Relaxed structures: P4/nmm LiOH(001) on I-42d MgGeP2(001)

5 cells of LiOH(001) on 2 of MgGeP2(001), with [2-10] along [110]; the film is strained by +3.7% and +3.7% in the plane and −4.5% along its normal. The learned potential PET-MAD placed the film on the substrate, for up to three pairs of terminations. DFT then relaxed up to 6 Å on each side of the interface, with the rest of the substrate held and the rest of the film rigid, and the same atoms of each slab alone.

The interface (14 Ge, 50 H, 50 Li, 14 Mg, 50 O and 28 P atoms), relaxed in r2SCAN+rVV10:
206
Lattice="5.7457 5.7457 0 -5.7457 5.7457 0 0 0 51.84" pbc="T T F"
P -3.961 5.027 6.629
P 1.785 5.027 6.629
Mg 2.581 3.058 7.919
Mg 2.581 8.804 7.919
Ge -5.311 5.415 8.272
Ge 0.434 5.415 8.272
P -1.265 4.212 9.307
P -1.265 9.957 9.307
P 1.267 1.48 9.412
P 1.267 7.225 9.412
Mg -2.804 5.753 10.656
Mg 2.942 5.753 10.656
Ge -0.015 2.866 10.77
Ge -0.015 8.612 10.77
P 1.465 4.161 12.021
P 1.465 9.907 12.021
P -1.438 1.596 12.069
P -1.438 7.342 12.069
Mg 0 0 13.37
Ge -2.873 2.873 13.37
Ge 2.873 2.873 13.37
Mg 0 5.746 13.37
P -1.61 4.309 14.693
P 4.136 4.309 14.693
P -4.136 7.182 14.693
P 1.61 7.182 14.693
Mg 0 2.873 16.017
Ge -2.873 5.746 16.017
Ge 2.873 5.746 16.017
Mg 0 8.619 16.017
P -4.309 4.483 17.34
P 1.436 4.483 17.34
P -1.436 7.009 17.34
P 4.309 7.009 17.34
Ge 0 0 18.664
Mg -2.873 2.873 18.664
Mg 2.873 2.873 18.664
Ge 0 5.746 18.664
P 1.298 1.416 19.943
P -1.253 4.272 19.94
P -1.323 10.09 19.973
P 1.253 7.211 20.11
Ge 0.041 2.853 21.242
Mg -2.736 5.83 21.23
Mg 2.861 5.668 21.448
Ge -0.099 8.723 21.385
P -1.26 1.529 22.633
P -4.205 4.35 22.649
P 1.463 3.904 22.693
P -1.438 7.354 22.712
Ge 2.661 8.25 23.441
Mg 0.321 5.89 23.655
Ge -3.264 7.998 24.142
P -4.309 5.754 24.358
P 2.17 6.825 25.036
Mg 4.731 6.207 25.284
H -0.066 2.483 26.114
H 3.864 4.12 26.058
H -2.766 6.396 26.323
H 1.745 8.96 26.311
H 0.652 5.903 26.47
O -0.49 1.87 26.73
O 4.273 4.715 26.706
O -2.728 6.584 27.27
O 1.771 9.066 27.271
O 0.574 5.583 27.381
Li -2.24 2.663 27.718
Li 1.283 1.456 27.797
Li 2.386 5.076 27.802
Li -2.225 8.322 27.785
Li 0.072 9.666 27.796
Li 0.126 3.912 28.038
Li -3.353 4.929 28.005
Li 4.704 6.17 27.965
Li 1.193 7.371 28.022
Li -1.093 6.11 28.12
O 1.866 3.25 28.522
O -1.604 4.247 28.747
O -5.159 5.611 28.712
O 3.047 6.719 28.654
O -0.582 8.013 28.699
H 1.955 3.216 29.481
H 3.061 6.776 29.614
H -0.643 8.158 29.648
H -1.682 4.067 29.688
H -5.162 5.601 29.673
H -0.49 2.104 30.082
H 4.116 4.442 30.082
H 0.661 5.586 30.082
H -2.795 6.698 30.082
H 1.776 9.021 30.082
O -0.492 2.12 31.044
O 4.105 4.418 31.044
O 0.657 5.567 31.044
O -2.79 6.716 31.044
O 1.806 9.014 31.044
Li 1.231 1.543 31.825
Li -2.216 2.693 31.825
Li 0.082 3.844 31.827
Li -3.365 4.993 31.827
Li 2.38 4.991 31.825
Li -1.067 6.14 31.825
Li 4.679 6.142 31.827
Li 1.232 7.291 31.827
Li -2.216 8.441 31.827
Li 0.082 9.587 31.825
O 1.806 3.268 32.608
O -1.641 4.417 32.608
O -5.089 5.567 32.608
O 2.955 6.716 32.608
O -0.492 7.865 32.608
H 1.805 3.268 33.572
H -1.643 4.417 33.572
H -5.09 5.566 33.572
H 2.954 6.715 33.572
H -0.494 7.865 33.572
H -0.492 2.121 33.982
H 4.105 4.419 33.982
H 0.657 5.568 33.982
H -2.79 6.717 33.982
H 1.807 9.016 33.982
O -0.492 2.12 34.946
O 4.105 4.418 34.946
O 0.657 5.567 34.946
O -2.79 6.716 34.946
O 1.806 9.014 34.946
Li 1.231 1.543 35.727
Li -2.216 2.693 35.727
Li 0.082 3.844 35.73
Li -3.365 4.993 35.73
Li 2.38 4.991 35.727
Li -1.067 6.14 35.727
Li 4.679 6.142 35.73
Li 1.232 7.291 35.73
Li -2.216 8.441 35.73
Li 0.082 9.587 35.727
O 1.806 3.268 36.51
O -1.641 4.417 36.51
O -5.089 5.567 36.51
O 2.955 6.716 36.51
O -0.492 7.865 36.51
H 1.805 3.268 37.474
H -1.643 4.417 37.474
H -5.09 5.566 37.474
H 2.954 6.715 37.474
H -0.494 7.865 37.474
H -0.492 2.121 37.884
H 4.105 4.419 37.884
H 0.657 5.568 37.884
H -2.79 6.717 37.884
H 1.807 9.016 37.884
O -0.492 2.12 38.848
O 4.105 4.418 38.848
O 0.657 5.567 38.848
O -2.79 6.716 38.848
O 1.806 9.014 38.848
Li 1.231 1.543 39.629
Li -2.216 2.693 39.629
Li 0.082 3.844 39.632
Li -3.365 4.993 39.632
Li 2.38 4.991 39.629
Li -1.067 6.14 39.629
Li 4.679 6.142 39.632
Li 1.232 7.291 39.632
Li -2.216 8.441 39.632
Li 0.082 9.587 39.629
O 1.806 3.268 40.412
O -1.641 4.417 40.412
O -5.089 5.567 40.412
O 2.955 6.716 40.412
O -0.492 7.865 40.412
H 1.798 3.263 41.371
H -1.65 4.412 41.371
H -5.097 5.561 41.371
H 2.947 6.71 41.371
H -0.5 7.86 41.371
H -0.509 2.125 41.772
H 4.088 4.423 41.772
H 0.64 5.572 41.772
H -2.807 6.721 41.772
H 1.789 9.02 41.772
O -0.499 2.13 42.732
O 4.098 4.428 42.732
O 0.65 5.577 42.732
O -2.797 6.727 42.732
O 1.8 9.025 42.732
Li 1.223 1.554 43.52
Li -2.225 2.703 43.52
Li 0.076 3.856 43.522
Li -3.371 5.005 43.522
Li 2.372 5.002 43.52
Li -1.076 6.151 43.52
Li 4.673 6.155 43.522
Li 1.225 7.304 43.522
Li -2.222 8.453 43.522
Li 0.073 9.598 43.52
O 1.799 3.279 44.31
O -1.648 4.428 44.31
O -5.096 5.577 44.31
O 2.948 6.726 44.31
O -0.499 7.876 44.31
H 1.796 3.271 45.268
H -1.651 4.42 45.268
H -5.098 5.569 45.268
H 2.945 6.718 45.268
H -0.502 7.868 45.268

The strained slab of P4/nmm LiOH(001) alone (50 H, 50 Li and 50 O atoms), relaxed in r2SCAN+rVV10:
150
Lattice="5.7457 5.7457 0 -5.7457 5.7457 0 0 0 33.6" pbc="T T F"
H -0.484 2.083 7.241
H 4.11 4.38 7.241
H 0.662 5.536 7.239
H -2.787 6.684 7.244
H 1.814 8.983 7.241
O -0.485 2.087 8.2
O 4.111 4.385 8.2
O 0.663 5.535 8.198
O -2.785 6.685 8.203
O 1.813 8.983 8.2
Li 1.237 1.514 8.988
Li -2.209 2.662 8.985
Li 0.088 3.812 8.983
Li -3.359 4.961 8.988
Li 2.387 4.961 8.983
Li -1.06 6.11 8.985
Li 4.685 6.109 8.985
Li 1.238 7.259 8.984
Li -2.21 8.408 8.989
Li 0.089 9.557 8.985
O 1.813 3.238 9.773
O -1.633 4.386 9.772
O -5.082 5.535 9.773
O 2.962 6.684 9.771
O -0.484 7.833 9.773
H 1.803 3.239 10.734
H -1.638 4.381 10.733
H -5.09 5.53 10.734
H 2.955 6.68 10.732
H -0.489 7.83 10.734
H -0.487 2.088 11.157
H 4.109 4.387 11.157
H 0.662 5.537 11.157
H -2.785 6.686 11.157
H 1.812 8.983 11.157
O -0.48 2.092 12.118
O 4.117 4.39 12.118
O 0.669 5.539 12.118
O -2.778 6.689 12.118
O 1.818 8.987 12.118
Li 1.243 1.516 12.9
Li -2.205 2.665 12.9
Li 0.094 3.816 12.902
Li -3.353 4.966 12.902
Li 2.392 4.963 12.9
Li -1.056 6.112 12.9
Li 4.691 6.115 12.902
Li 1.243 7.264 12.902
Li -2.204 8.413 12.902
Li 0.094 9.56 12.9
O 1.818 3.241 13.682
O -1.63 4.39 13.682
O -5.077 5.539 13.682
O 2.967 6.688 13.682
O -0.481 7.837 13.682
H 1.816 3.24 14.646
H -1.631 4.39 14.646
H -5.079 5.539 14.646
H 2.965 6.688 14.646
H -0.482 7.837 14.646
H -0.48 2.093 15.056
H 4.117 4.392 15.056
H 0.669 5.541 15.056
H -2.778 6.69 15.056
H 1.818 8.988 15.056
O -0.48 2.092 16.02
O 4.117 4.39 16.02
O 0.669 5.539 16.02
O -2.778 6.689 16.02
O 1.818 8.987 16.02
Li 1.243 1.516 16.802
Li -2.205 2.665 16.802
Li 0.094 3.816 16.804
Li -3.353 4.966 16.804
Li 2.392 4.963 16.802
Li -1.056 6.112 16.802
Li 4.691 6.115 16.804
Li 1.243 7.264 16.804
Li -2.204 8.413 16.804
Li 0.094 9.56 16.802
O 1.818 3.241 17.584
O -1.63 4.39 17.584
O -5.077 5.539 17.584
O 2.967 6.688 17.584
O -0.481 7.837 17.584
H 1.816 3.24 18.548
H -1.631 4.39 18.548
H -5.079 5.539 18.548
H 2.965 6.688 18.548
H -0.482 7.837 18.548
H -0.48 2.093 18.959
H 4.117 4.392 18.959
H 0.669 5.541 18.959
H -2.778 6.69 18.959
H 1.818 8.988 18.959
O -0.48 2.092 19.923
O 4.117 4.39 19.923
O 0.669 5.539 19.923
O -2.778 6.689 19.923
O 1.818 8.987 19.923
Li 1.243 1.516 20.704
Li -2.205 2.665 20.704
Li 0.094 3.816 20.706
Li -3.353 4.966 20.706
Li 2.392 4.963 20.704
Li -1.056 6.112 20.704
Li 4.691 6.115 20.706
Li 1.243 7.264 20.706
Li -2.204 8.413 20.706
Li 0.094 9.56 20.704
O 1.818 3.241 21.486
O -1.63 4.39 21.486
O -5.077 5.539 21.486
O 2.967 6.688 21.486
O -0.481 7.837 21.486
H 1.81 3.235 22.446
H -1.638 4.385 22.446
H -5.085 5.534 22.446
H 2.959 6.683 22.446
H -0.489 7.832 22.446
H -0.497 2.097 22.846
H 4.1 4.396 22.846
H 0.652 5.545 22.846
H -2.795 6.694 22.846
H 1.801 8.992 22.846
O -0.487 2.102 23.806
O 4.11 4.401 23.806
O 0.662 5.55 23.806
O -2.785 6.699 23.806
O 1.811 8.997 23.806
Li 1.234 1.527 24.594
Li -2.213 2.676 24.594
Li 0.088 3.829 24.597
Li -3.36 4.978 24.597
Li 2.384 4.974 24.594
Li -1.064 6.123 24.594
Li 4.684 6.127 24.597
Li 1.237 7.276 24.597
Li -2.211 8.425 24.597
Li 0.085 9.571 24.594
O 1.811 3.251 25.384
O -1.637 4.401 25.384
O -5.084 5.55 25.384
O 2.96 6.699 25.384
O -0.487 7.848 25.384
H 1.808 3.243 26.342
H -1.639 4.392 26.342
H -5.087 5.542 26.342
H 2.957 6.691 26.342
H -0.49 7.84 26.342
